Relaxed structures from a DFT study of these cases:
- (dimethylamino)trimethylsilane adsorbed on α-cristobalite SiO2(101) with 4.9 Si-H per nm²
- the reaction Si-H* + SiMe3(NMe2) → Si-NMe2* + SiHMe3 (SiMe3(NMe2) = (dimethylamino)trimethylsilane) on α-cristobalite SiO2(101) with 4.9 Si-H per nm²
- the reaction SiMe3(NMe2) → SiMe3* + NMe2* (opening one of the surface's Si-O bonds; SiMe3(NMe2) = (dimethylamino)trimethylsilane) on α-cristobalite SiO2(101) with 4.9 Si-H per nm²
- the reaction Si-H* + SiMe3(NMe2) → Si-SiMe3* + HNMe2 (SiMe3(NMe2) = (dimethylamino)trimethylsilane) on α-cristobalite SiO2(101) with 4.9 Si-H per nm²

They can include metastable forms and reference structures, such as a clean host or a free molecule. Learned potentials proposed many of the starting structures, and made any amorphous part.

A slab (C5H31NO56Si33), relaxed in r2SCAN+rVV10 with the first 40 atoms held:
126
Lattice="12.8567 0 0 -2.0524 12.6918 0 0 0 27.5" pbc="T T F"
H 7.08 2.814 6
H 3.353 5.987 6
H -0.375 9.16 6
H 8.755 12.333 6
H 1.73 0.184 6.474
H 10.859 3.357 6.474
H 7.132 6.53 6.474
H 3.405 9.703 6.474
O 5.86 1.102 7.332
O 2.133 4.275 7.332
O 11.262 7.448 7.332
O 7.535 10.621 7.332
Si 6.589 2.542 7.355
Si 2.862 5.715 7.355
Si -0.866 8.888 7.355
Si 8.264 12.061 7.355
Si 2.254 0.294 7.843
O 9.266 0.518 7.774
Si 11.383 3.467 7.843
O 5.539 3.691 7.774
Si 7.656 6.64 7.843
O 1.812 6.864 7.774
Si 3.929 9.813 7.843
O 10.942 10.037 7.774
O 0 2.816 7.898
O 9.129 5.989 7.898
O 5.402 9.162 7.898
O 1.675 12.335 7.898
Si 5.232 0.017 8.345
O 2.383 1.84 8.29
Si 1.505 3.19 8.345
O 11.512 5.013 8.29
Si 10.634 6.363 8.345
O 7.785 8.186 8.29
Si 6.907 9.536 8.345
O 4.058 11.358 8.29
O 7.806 2.577 8.414
O 4.078 5.75 8.414
O 0.351 8.923 8.414
O 9.48 12.096 8.414
Si 9.103 1.719 8.845
Si 5.377 4.893 8.846
Si 1.65 8.065 8.846
Si 10.778 11.239 8.844
O 10.408 2.673 8.866
O 6.681 5.845 8.864
O 2.952 9.02 8.864
O -0.774 12.193 8.865
O 5.267 0.638 9.836
O 1.534 3.813 9.837
O 10.66 6.981 9.839
O 6.941 10.167 9.834
O 8.894 1.126 10.329
O 5.173 4.307 10.334
O 1.453 7.473 10.333
O 10.573 10.644 10.327
Si 4.689 0.362 11.315
O 0.195 2.113 11.311
Si 0.957 3.538 11.318
O 9.336 5.278 11.327
Si 10.088 6.709 11.322
O 5.608 8.439 11.272
Si 6.358 9.872 11.309
O 1.875 11.628 11.312
O 3.651 1.533 11.711
O -0.076 4.709 11.726
O 9.05 7.876 11.729
O 5.314 11.034 11.724
Si 9.49 1.273 11.824
Si 5.765 4.462 11.83
Si 2.046 7.63 11.829
Si -1.69 10.802 11.821
O 10.957 0.606 11.91
O 7.228 3.786 11.927
O 3.509 6.961 11.939
O -0.225 10.129 11.916
O -1.538 12.357 12.242
Si 12.467 1.005 12.34
O 9.634 2.825 12.256
O 5.918 6.012 12.261
Si 5.027 7.365 12.345
O 2.187 9.184 12.254
Si 1.286 10.526 12.344
O 5.882 0.38 12.406
O 2.151 3.552 12.408
Si 8.742 4.173 12.354
O 11.286 6.737 12.408
O 7.546 9.893 12.406
O 8.496 0.501 12.832
Si 3.477 2.712 12.813
O 4.764 3.69 12.832
Si -0.25 5.895 12.822
O 1.04 6.871 12.837
Si 8.877 9.065 12.823
O 10.164 10.046 12.83
Si 5.149 12.223 12.819
H 12.515 1.525 13.715
H 8.795 4.691 13.73
H 5.111 7.95 13.684
H 1.333 11.052 13.717
H 3.31 2.142 14.155
H -0.42 5.347 14.172
H 8.718 8.525 14.175
H 4.974 11.677 14.169
H 2.389 5.406 14.643
H 7.086 6.531 14.8
H 2.909 7.791 15.028
H 5.866 3.683 15.148
H 3.365 4.179 15.457
C 2.964 5.187 15.549
N 4.038 6.149 15.709
C 6.904 6.768 15.851
C 3.516 7.491 15.892
H 6.7 7.839 15.918
H 4.327 8.214 15.99
C 5.883 3.919 16.214
H 2.259 5.195 16.397
H 7.828 6.579 16.403
Si 5.511 5.722 16.528
H 6.881 3.685 16.593
H 5.18 3.252 16.719
H 2.876 7.575 16.785
C 5.385 6.02 18.376
H 5.202 7.074 18.6
H 4.568 5.443 18.818
H 6.306 5.733 18.889

A slab (C5H31NO56Si33), relaxed in r2SCAN+rVV10 with the first 40 atoms held:
126
Lattice="12.8567 0 0 -2.0524 12.6918 0 0 0 27.5" pbc="T T F"
H 7.08 2.814 6
H 3.353 5.987 6
H -0.375 9.16 6
H 8.755 12.333 6
H 1.73 0.184 6.474
H 10.859 3.357 6.474
H 7.132 6.53 6.474
H 3.405 9.703 6.474
O 5.86 1.102 7.332
O 2.133 4.275 7.332
O 11.262 7.448 7.332
O 7.535 10.621 7.332
Si 6.589 2.542 7.355
Si 2.862 5.715 7.355
Si -0.866 8.888 7.355
Si 8.264 12.061 7.355
Si 2.254 0.294 7.843
O 9.266 0.518 7.774
Si 11.383 3.467 7.843
O 5.539 3.691 7.774
Si 7.656 6.64 7.843
O 1.812 6.864 7.774
Si 3.929 9.813 7.843
O 10.942 10.037 7.774
O 0 2.816 7.898
O 9.129 5.989 7.898
O 5.402 9.162 7.898
O 1.675 12.335 7.898
Si 5.232 0.017 8.345
O 2.383 1.84 8.29
Si 1.505 3.19 8.345
O 11.512 5.013 8.29
Si 10.634 6.363 8.345
O 7.785 8.186 8.29
Si 6.907 9.536 8.345
O 4.058 11.358 8.29
O 7.806 2.577 8.414
O 4.078 5.75 8.414
O 0.351 8.923 8.414
O 9.48 12.096 8.414
Si 9.104 1.719 8.845
Si 5.376 4.892 8.845
Si 1.65 8.065 8.845
Si 10.778 11.239 8.845
O 10.408 2.673 8.866
O 6.681 5.845 8.865
O 2.953 9.02 8.865
O -0.774 12.193 8.865
O 5.265 0.638 9.837
O 1.533 3.814 9.837
O 10.664 6.986 9.837
O 6.947 10.172 9.831
O 8.897 1.127 10.331
O 5.17 4.299 10.33
O 1.448 7.47 10.33
O 10.574 10.645 10.329
Si 4.69 0.369 11.32
O 0.208 2.116 11.325
Si 0.966 3.543 11.322
O 9.348 5.278 11.325
Si 10.095 6.712 11.32
O 5.607 8.45 11.261
Si 6.361 9.88 11.305
O 1.867 11.64 11.319
O 3.663 1.546 11.722
O -0.069 4.713 11.732
O 9.052 7.874 11.727
O 5.32 11.041 11.72
Si 9.494 1.276 11.824
Si 5.771 4.462 11.822
Si 2.046 7.634 11.823
Si -1.69 10.801 11.824
O 10.962 0.611 11.91
O 7.236 3.79 11.913
O 3.51 6.964 11.923
O -0.226 10.128 11.921
O 5.919 6.017 12.237
O 2.192 9.191 12.234
O -1.539 12.354 12.248
Si 12.471 1.006 12.346
O 9.638 2.828 12.258
Si 8.747 4.176 12.35
Si 5.029 7.37 12.325
Si 1.286 10.529 12.346
O 5.887 0.382 12.407
O 2.167 3.568 12.403
O 11.294 6.745 12.404
O 7.546 9.891 12.406
O 8.501 0.504 12.834
Si 3.487 2.726 12.824
O 4.78 3.7 12.842
Si -0.242 5.902 12.823
O 1.048 6.877 12.839
Si 8.876 9.061 12.821
O 10.162 10.043 12.833
Si 5.154 12.225 12.819
H 12.515 1.521 13.723
H 8.791 4.697 13.725
H 5.101 7.925 13.682
H 1.339 11.042 13.723
H 3.313 2.165 14.167
H -0.425 5.359 14.173
H 8.708 8.515 14.172
H 4.979 11.674 14.168
H 3.107 5.434 14.358
H 2.797 8.62 14.857
H 6.769 6.364 15.001
H 5.576 5.129 15.406
C 2.908 5.304 15.424
H 1.83 5.16 15.541
H 6.415 8.672 15.723
H 3.396 4.385 15.755
C 6.084 6.015 15.787
H 1.434 8.104 15.85
C 2.507 8.312 15.864
N 5.135 7.05 16.126
Si 3.45 6.791 16.415
C 5.784 8.277 16.532
H 2.66 9.164 16.53
H 6.704 5.715 16.646
H 5.048 9.043 16.779
H 6.43 8.136 17.411
C 3.067 6.493 18.226
H 1.993 6.382 18.399
H 3.558 5.588 18.592
H 3.414 7.327 18.842

A slab (C5H31NO56Si33), relaxed in r2SCAN+rVV10 with the first 40 atoms held:
126
Lattice="12.8567 0 0 -2.0524 12.6918 0 0 0 27.5" pbc="T T F"
H 7.08 2.814 6
H 3.353 5.987 6
H -0.375 9.16 6
H 8.755 12.333 6
H 1.73 0.184 6.474
H 10.859 3.357 6.474
H 7.132 6.53 6.474
H 3.405 9.703 6.474
O 5.86 1.102 7.332
O 2.133 4.275 7.332
O 11.262 7.448 7.332
O 7.535 10.621 7.332
Si 6.589 2.542 7.355
Si 2.862 5.715 7.355
Si -0.866 8.888 7.355
Si 8.264 12.061 7.355
Si 2.254 0.294 7.843
O 9.266 0.518 7.774
Si 11.383 3.467 7.843
O 5.539 3.691 7.774
Si 7.656 6.64 7.843
O 1.812 6.864 7.774
Si 3.929 9.813 7.843
O 10.942 10.037 7.774
O 0 2.816 7.898
O 9.129 5.989 7.898
O 5.402 9.162 7.898
O 1.675 12.335 7.898
Si 5.232 0.017 8.345
O 2.383 1.84 8.29
Si 1.505 3.19 8.345
O 11.512 5.013 8.29
Si 10.634 6.363 8.345
O 7.785 8.186 8.29
Si 6.907 9.536 8.345
O 4.058 11.358 8.29
O 7.806 2.577 8.414
O 4.078 5.75 8.414
O 0.351 8.923 8.414
O 9.48 12.096 8.414
Si 9.104 1.719 8.845
Si 5.376 4.892 8.846
Si 1.649 8.065 8.846
Si 10.778 11.238 8.845
O 10.408 2.673 8.866
O 6.681 5.845 8.865
O 2.952 9.02 8.864
O -0.774 12.192 8.865
O 5.265 0.636 9.838
O 1.532 3.814 9.837
O 10.664 6.985 9.837
O 6.948 10.173 9.831
O 8.895 1.127 10.33
O 5.172 4.303 10.333
O 1.447 7.472 10.332
O 10.573 10.645 10.329
Si 4.69 0.366 11.319
O 0.207 2.111 11.321
Si 0.964 3.54 11.321
O 9.348 5.275 11.321
Si 10.094 6.709 11.319
O 5.606 8.446 11.253
Si 6.359 9.876 11.303
O 1.87 11.635 11.321
O 3.662 1.543 11.721
O -0.072 4.707 11.732
O 9.05 7.871 11.724
O 5.318 11.037 11.721
Si 9.493 1.274 11.823
Si 5.769 4.465 11.827
Si 2.044 7.631 11.825
Si -1.691 10.799 11.824
O 10.961 0.609 11.907
O 7.234 3.792 11.918
O 3.509 6.963 11.926
O -0.226 10.127 11.921
O 5.917 6.019 12.245
O 2.189 9.186 12.245
Si 12.47 1.004 12.345
O 9.636 2.825 12.258
Si 8.747 4.175 12.35
Si 5.028 7.372 12.326
Si 1.285 10.526 12.348
O -1.541 12.352 12.25
O 5.887 0.381 12.407
O 2.164 3.563 12.403
O 11.293 6.742 12.404
O 7.543 9.886 12.406
O 8.501 0.5 12.833
Si 3.486 2.723 12.823
O 4.776 3.7 12.843
Si -0.245 5.898 12.824
O 1.047 6.87 12.84
Si 8.874 9.058 12.819
O 10.161 10.039 12.831
Si 5.153 12.223 12.819
H 12.512 1.522 13.721
H 8.799 4.698 13.724
H 5.102 7.941 13.675
H 1.335 11.043 13.724
H 3.312 2.159 14.164
H -0.43 5.355 14.173
H 8.709 8.509 14.169
H 4.979 11.673 14.168
H 2.932 5.344 14.408
H 2.705 8.504 14.927
H 6.72 6.036 15.018
H 5.444 4.893 15.442
C 2.77 5.215 15.481
H 1.693 5.121 15.642
H 6.524 8.363 15.648
H 3.226 4.272 15.788
C 5.994 5.765 15.797
C 2.508 8.228 15.965
N 5.099 6.873 16.052
H 1.431 8.07 16.067
Si 3.426 6.671 16.449
C 5.814 8.07 16.435
H 5.126 8.904 16.582
H 2.768 9.082 16.595
H 6.57 5.471 16.688
H 6.393 7.939 17.362
C 3.151 6.363 18.278
H 2.089 6.255 18.515
H 3.657 5.45 18.605
H 3.54 7.187 18.881

A slab (C5H31NO56Si33), relaxed in r2SCAN+rVV10 with the first 40 atoms held:
126
Lattice="12.8567 0 0 -2.0524 12.6918 0 0 0 27.5" pbc="T T F"
H 7.08 2.814 6
H 3.353 5.987 6
H -0.375 9.16 6
H 8.755 12.333 6
H 1.73 0.184 6.474
H 10.859 3.357 6.474
H 7.132 6.53 6.474
H 3.405 9.703 6.474
O 5.86 1.102 7.332
O 2.133 4.275 7.332
O 11.262 7.448 7.332
O 7.535 10.621 7.332
Si 6.589 2.542 7.355
Si 2.862 5.715 7.355
Si -0.866 8.888 7.355
Si 8.264 12.061 7.355
Si 2.254 0.294 7.843
O 9.266 0.518 7.774
Si 11.383 3.467 7.843
O 5.539 3.691 7.774
Si 7.656 6.64 7.843
O 1.812 6.864 7.774
Si 3.929 9.813 7.843
O 10.942 10.037 7.774
O 0 2.816 7.898
O 9.129 5.989 7.898
O 5.402 9.162 7.898
O 1.675 12.335 7.898
Si 5.232 0.017 8.345
O 2.383 1.84 8.29
Si 1.505 3.19 8.345
O 11.512 5.013 8.29
Si 10.634 6.363 8.345
O 7.785 8.186 8.29
Si 6.907 9.536 8.345
O 4.058 11.358 8.29
O 7.806 2.577 8.414
O 4.078 5.75 8.414
O 0.351 8.923 8.414
O 9.48 12.096 8.414
Si 9.105 1.72 8.844
Si 5.376 4.893 8.845
Si 1.649 8.065 8.845
Si 10.778 11.238 8.845
O 10.408 2.674 8.866
O 6.681 5.846 8.865
O 2.953 9.019 8.865
O -0.774 12.192 8.865
O 5.263 0.639 9.838
O 1.536 3.814 9.837
O 10.664 6.993 9.835
O 6.948 10.158 9.835
O 8.904 1.126 10.328
O 5.172 4.302 10.331
O 1.443 7.473 10.331
O 10.572 10.646 10.331
Si 4.691 0.369 11.322
O 0.203 2.114 11.317
Si 0.961 3.542 11.319
O 9.331 5.294 11.305
Si 10.09 6.722 11.317
O 5.606 8.469 11.32
Si 6.366 9.896 11.315
O 1.877 11.636 11.322
O 3.659 1.543 11.728
O -0.076 4.71 11.724
O 9.054 7.89 11.729
O 5.333 11.074 11.696
Si 9.494 1.286 11.823
Si 5.768 4.465 11.824
Si 2.041 7.631 11.824
Si -1.687 10.803 11.823
O 10.96 0.619 11.932
O 7.232 3.793 11.919
O 3.507 6.962 11.914
O -0.222 10.131 11.914
O 9.64 2.843 12.24
O 5.919 6.019 12.244
O 2.188 9.184 12.248
O -1.536 12.357 12.244
Si 12.477 1.009 12.349
Si 8.746 4.19 12.336
Si 5.017 7.361 12.344
Si 1.288 10.526 12.346
O 5.884 0.389 12.413
O 2.156 3.565 12.408
O 11.286 6.738 12.405
O 7.559 9.921 12.407
O 8.494 0.528 12.834
Si 3.482 2.728 12.823
O 4.769 3.708 12.84
Si -0.249 5.896 12.821
O 1.044 6.868 12.838
Si 8.879 9.076 12.827
O 10.173 10.047 12.841
Si 5.156 12.236 12.821
H 12.539 1.527 13.723
H 8.809 4.717 13.708
H 5.064 7.877 13.721
H 1.334 11.043 13.723
H 4.985 11.64 14.144
H 3.311 2.18 14.173
H -0.425 5.347 14.17
H 8.701 8.527 14.174
H 6.307 2.031 14.502
H 7.734 11.889 14.746
H 10.113 2.281 14.772
H 7.773 2.883 14.992
C 6.945 2.279 15.361
C 7.655 11.868 15.835
H 3.596 12.677 15.79
C 10.137 2.204 15.86
N 7.434 1.086 16.014
H 6.345 2.907 16.038
H 6.999 11.036 16.104
H 11.176 2.027 16.152
H 8.645 11.644 16.243
H 9.842 3.172 16.272
Si 9.072 0.809 16.501
C 6.366 0.282 16.567
H 4.707 12.058 17.014
H 5.803 0.821 17.344
C 9.199 0.745 18.37
H 10.229 0.561 18.688
H 8.873 1.685 18.822
H 6.531 12.638 18.792

A slab (C5H31NO56Si33), relaxed in r2SCAN+rVV10 with the first 40 atoms held:
126
Lattice="12.8567 0 0 -2.0524 12.6918 0 0 0 27.5" pbc="T T F"
H 7.08 2.814 6
H 3.353 5.987 6
H -0.375 9.16 6
H 8.755 12.333 6
H 1.73 0.184 6.474
H 10.859 3.357 6.474
H 7.132 6.53 6.474
H 3.405 9.703 6.474
O 5.86 1.102 7.332
O 2.133 4.275 7.332
O 11.262 7.448 7.332
O 7.535 10.621 7.332
Si 6.589 2.542 7.355
Si 2.862 5.715 7.355
Si -0.866 8.888 7.355
Si 8.264 12.061 7.355
Si 2.254 0.294 7.843
O 9.266 0.518 7.774
Si 11.383 3.467 7.843
O 5.539 3.691 7.774
Si 7.656 6.64 7.843
O 1.812 6.864 7.774
Si 3.929 9.813 7.843
O 10.942 10.037 7.774
O 0 2.816 7.898
O 9.129 5.989 7.898
O 5.402 9.162 7.898
O 1.675 12.335 7.898
Si 5.232 0.017 8.345
O 2.383 1.84 8.29
Si 1.505 3.19 8.345
O 11.512 5.013 8.29
Si 10.634 6.363 8.345
O 7.785 8.186 8.29
Si 6.907 9.536 8.345
O 4.058 11.358 8.29
O 7.806 2.577 8.414
O 4.078 5.75 8.414
O 0.351 8.923 8.414
O 9.48 12.096 8.414
Si 9.104 1.719 8.845
Si 5.377 4.893 8.847
Si 1.649 8.065 8.846
Si 10.778 11.239 8.844
O 10.408 2.673 8.866
O 6.682 5.845 8.864
O 2.952 9.02 8.865
O -0.774 12.192 8.865
O 5.264 0.636 9.838
O 1.532 3.814 9.837
O 10.663 6.987 9.836
O 6.944 10.17 9.833
O 8.894 1.126 10.329
O 5.176 4.312 10.337
O 1.45 7.472 10.333
O 10.573 10.644 10.328
Si 4.688 0.36 11.318
O 0.199 2.109 11.312
Si 0.958 3.536 11.318
O 9.343 5.274 11.315
Si 10.09 6.708 11.317
O 5.605 8.439 11.256
Si 6.356 9.871 11.304
O 1.873 11.627 11.318
O 3.655 1.532 11.72
O -0.078 4.704 11.729
O 9.046 7.87 11.723
O 5.314 11.031 11.722
Si 9.49 1.272 11.823
Si 5.766 4.468 11.835
Si 2.042 7.627 11.83
Si -1.692 10.799 11.823
O 10.958 0.606 11.909
O 7.231 3.795 11.932
O 3.507 6.96 11.936
O -0.228 10.127 11.921
O -1.542 12.352 12.249
Si 12.467 1.004 12.342
O 9.633 2.824 12.256
Si 8.748 4.177 12.349
O 5.915 6.019 12.268
Si 5.024 7.372 12.337
O 2.184 9.181 12.254
Si 1.284 10.524 12.349
O 5.884 0.377 12.407
O 2.155 3.553 12.402
O 11.287 6.741 12.402
O 7.54 9.884 12.406
O 8.498 0.498 12.831
Si 3.479 2.715 12.818
O 4.765 3.695 12.837
Si -0.253 5.893 12.822
O 1.041 6.864 12.84
Si 8.873 9.058 12.817
O 10.159 10.039 12.829
Si 5.15 12.219 12.818
H 12.513 1.527 13.716
H 8.814 4.703 13.721
H 5.098 7.968 13.672
H 1.333 11.046 13.723
H 3.31 2.155 14.163
H -0.444 5.348 14.169
H 8.713 8.512 14.169
H 4.977 11.672 14.168
H 2.623 5.192 14.505
H 2.965 8.356 14.935
H 6.584 5.086 15.026
H 6.858 7.458 15.417
H 5.119 4.267 15.565
C 2.522 5.116 15.59
C 5.823 5.06 15.817
H 1.462 5.226 15.831
H 2.819 4.111 15.896
N 5.151 6.341 15.902
C 2.83 8.133 15.996
C 6.084 7.409 16.192
H 1.757 8.161 16.204
H 5.576 8.375 16.21
Si 3.506 6.448 16.448
H 3.289 8.939 16.571
H 6.336 4.785 16.753
H 6.598 7.275 17.158
C 3.351 6.221 18.304
H 3.721 5.241 18.615
H 2.312 6.3 18.633
H 3.925 6.976 18.847

A slab (C5H31NO56Si33), relaxed in r2SCAN+rVV10 with the first 40 atoms held:
126
Lattice="12.8567 0 0 -2.0524 12.6918 0 0 0 27.5" pbc="T T F"
H 7.08 2.814 6
H 3.353 5.987 6
H -0.375 9.16 6
H 8.755 12.333 6
H 1.73 0.184 6.474
H 10.859 3.357 6.474
H 7.132 6.53 6.474
H 3.405 9.703 6.474
O 5.86 1.102 7.332
O 2.133 4.275 7.332
O 11.262 7.448 7.332
O 7.535 10.621 7.332
Si 6.589 2.542 7.355
Si 2.862 5.715 7.355
Si -0.866 8.888 7.355
Si 8.264 12.061 7.355
Si 2.254 0.294 7.843
O 9.266 0.518 7.774
Si 11.383 3.467 7.843
O 5.539 3.691 7.774
Si 7.656 6.64 7.843
O 1.812 6.864 7.774
Si 3.929 9.813 7.843
O 10.942 10.037 7.774
O 0 2.816 7.898
O 9.129 5.989 7.898
O 5.402 9.162 7.898
O 1.675 12.335 7.898
Si 5.232 0.017 8.345
O 2.383 1.84 8.29
Si 1.505 3.19 8.345
O 11.512 5.013 8.29
Si 10.634 6.363 8.345
O 7.785 8.186 8.29
Si 6.907 9.536 8.345
O 4.058 11.358 8.29
O 7.806 2.577 8.414
O 4.078 5.75 8.414
O 0.351 8.923 8.414
O 9.48 12.096 8.414
Si 9.104 1.719 8.845
Si 5.377 4.892 8.845
Si 1.649 8.066 8.845
Si 10.778 11.239 8.845
O 10.408 2.672 8.865
O 6.679 5.848 8.865
O 2.953 9.019 8.865
O -0.774 12.192 8.865
O 5.261 0.64 9.837
O 1.535 3.813 9.837
O 10.671 7.001 9.831
O 6.941 10.159 9.836
O 8.898 1.122 10.329
O 5.18 4.293 10.329
O 1.443 7.474 10.33
O 10.571 10.648 10.33
Si 4.693 0.377 11.323
O 0.213 2.111 11.325
Si 0.964 3.543 11.32
O 9.327 5.287 11.266
Si 10.085 6.714 11.305
O 5.584 8.48 11.319
Si 6.362 9.897 11.317
O 1.878 11.643 11.332
O 3.663 1.553 11.728
O -0.077 4.709 11.723
O 9.045 7.878 11.72
O 5.338 11.079 11.714
Si 9.499 1.29 11.82
Si 5.774 4.468 11.822
Si 2.034 7.633 11.826
Si -1.689 10.801 11.824
O 10.963 0.616 11.914
O 7.237 3.796 11.937
O 3.498 6.96 11.925
O -0.222 10.133 11.912
O 9.652 2.848 12.223
O 5.919 6.028 12.218
O 2.186 9.187 12.247
Si 8.76 4.197 12.327
Si 5.011 7.362 12.341
O -1.541 12.353 12.255
O 5.892 0.403 12.407
Si 12.473 1.008 12.351
O 2.161 3.575 12.407
O 11.271 6.725 12.404
O 7.556 9.908 12.407
Si 1.286 10.53 12.35
O 8.504 0.539 12.844
Si 3.485 2.738 12.824
O 4.77 3.722 12.841
Si -0.257 5.893 12.82
O 1.029 6.875 12.835
Si 8.877 9.063 12.819
O 10.171 10.034 12.834
Si 5.162 12.254 12.821
H 12.518 1.528 13.726
H 8.854 4.733 13.69
H 5.071 7.866 13.722
H 1.329 11.041 13.729
H 3.312 2.191 14.174
H -0.429 5.345 14.17
H 8.703 8.513 14.167
H 4.99 11.684 14.161
H 6.734 2.35 14.413
H 7.163 6.077 14.776
H 9.905 2.515 14.872
H 6.098 4.739 15.219
C 6.66 2.168 15.488
H 6.71 1.088 15.649
C 6.861 5.417 15.603
H 9.433 6.181 15.734
H 5.67 2.497 15.813
C 9.691 2.29 15.918
H 9.695 1.202 16.031
N 7.996 4.688 16.113
Si 8.036 2.992 16.445
H 6.395 6.056 16.369
H 10.516 2.678 16.519
C 9.058 5.56 16.561
H 9.9 4.984 16.948
H 8.724 6.243 17.356
C 7.82 2.632 18.272
H 7.884 1.561 18.481
H 6.851 2.985 18.635
H 8.594 3.127 18.865

A slab (C2H21NO56Si32), relaxed in r2SCAN+rVV10 with the first 40 atoms held:
112
Lattice="12.8567 0 0 -2.0524 12.6918 0 0 0 27.5" pbc="T T F"
H 7.08 2.814 6
H 3.353 5.987 6
H -0.375 9.16 6
H 8.755 12.333 6
H 1.73 0.184 6.474
H 10.859 3.357 6.474
H 7.132 6.53 6.474
H 3.405 9.703 6.474
O 5.86 1.102 7.332
O 2.133 4.275 7.332
O 11.262 7.448 7.332
O 7.535 10.621 7.332
Si 6.589 2.542 7.355
Si 2.862 5.715 7.355
Si -0.866 8.888 7.355
Si 8.264 12.061 7.355
Si 2.254 0.295 7.843
O 9.267 0.518 7.773
Si 11.383 3.467 7.843
O 5.539 3.691 7.773
Si 7.656 6.64 7.843
O 1.812 6.864 7.773
Si 3.929 9.813 7.843
O 10.941 10.037 7.773
O 0 2.816 7.898
O 9.129 5.989 7.898
O 5.402 9.162 7.898
O 1.675 12.335 7.898
Si 5.232 0.017 8.345
O 2.383 1.84 8.29
Si 1.505 3.19 8.345
O 11.512 5.013 8.29
Si 10.634 6.363 8.345
O 7.785 8.186 8.29
Si 6.907 9.536 8.345
O 4.058 11.358 8.29
O 7.806 2.577 8.414
O 4.078 5.75 8.414
O 0.351 8.923 8.414
O 9.481 12.096 8.414
Si 9.103 1.718 8.848
Si 5.377 4.892 8.844
Si 1.649 8.066 8.845
Si 10.78 11.239 8.845
O 10.407 2.672 8.865
O 6.68 5.847 8.865
O 2.953 9.02 8.865
O -0.774 12.193 8.865
O 5.255 0.66 9.824
O 1.542 3.816 9.835
O 10.674 6.985 9.836
O 6.923 10.17 9.834
O 8.899 1.12 10.332
O 5.178 4.295 10.33
O 1.448 7.474 10.331
O 10.588 10.644 10.332
Si 4.74 0.387 11.324
O 0.255 2.093 11.324
Si 0.99 3.531 11.322
O 9.392 5.256 11.324
Si 10.128 6.694 11.325
Si 6.404 9.895 11.336
O 5.669 8.455 11.355
O 1.987 11.624 11.366
O -0.058 4.683 11.744
O 9.08 7.844 11.75
Si 9.518 1.254 11.821
O 3.668 1.518 11.751
Si 5.799 4.443 11.814
Si 2.074 7.614 11.814
Si -1.635 10.79 11.812
O 5.371 11.034 11.811
O 10.994 0.598 11.87
O 7.267 3.776 11.884
O 3.545 6.949 11.868
O -0.155 10.15 11.865
O 5.948 5.994 12.245
O 5.983 0.489 12.345
Si 12.494 0.988 12.336
O 9.667 2.806 12.255
Si 8.775 4.154 12.339
Si 5.046 7.335 12.343
O 2.226 9.16 12.262
O -1.512 12.339 12.259
O 2.198 3.574 12.397
O 11.337 6.737 12.398
O 7.65 9.929 12.369
Si 1.347 10.515 12.357
Si 3.508 2.723 12.826
O 4.814 3.677 12.839
Si -0.21 5.883 12.827
O 1.097 6.836 12.835
Si 8.939 9.058 12.817
O 10.26 9.991 12.833
O 8.559 0.476 12.853
Si 5.159 12.256 12.862
H 12.513 1.508 13.712
H 8.803 4.673 13.715
H 5.055 7.822 13.73
H 1.346 11.012 13.741
H 3.324 2.194 14.183
H -0.394 5.352 14.182
H 8.732 8.544 14.176
H 6.149 10.114 14.361
N 4.751 11.684 14.399
H 5.426 0.531 14.791
C 5.54 10.669 15.073
C 3.945 12.464 15.323
H 4.886 9.957 15.588
H 6.215 11.11 15.82
H 3.239 11.814 15.851
H 6.619 0.275 16.076
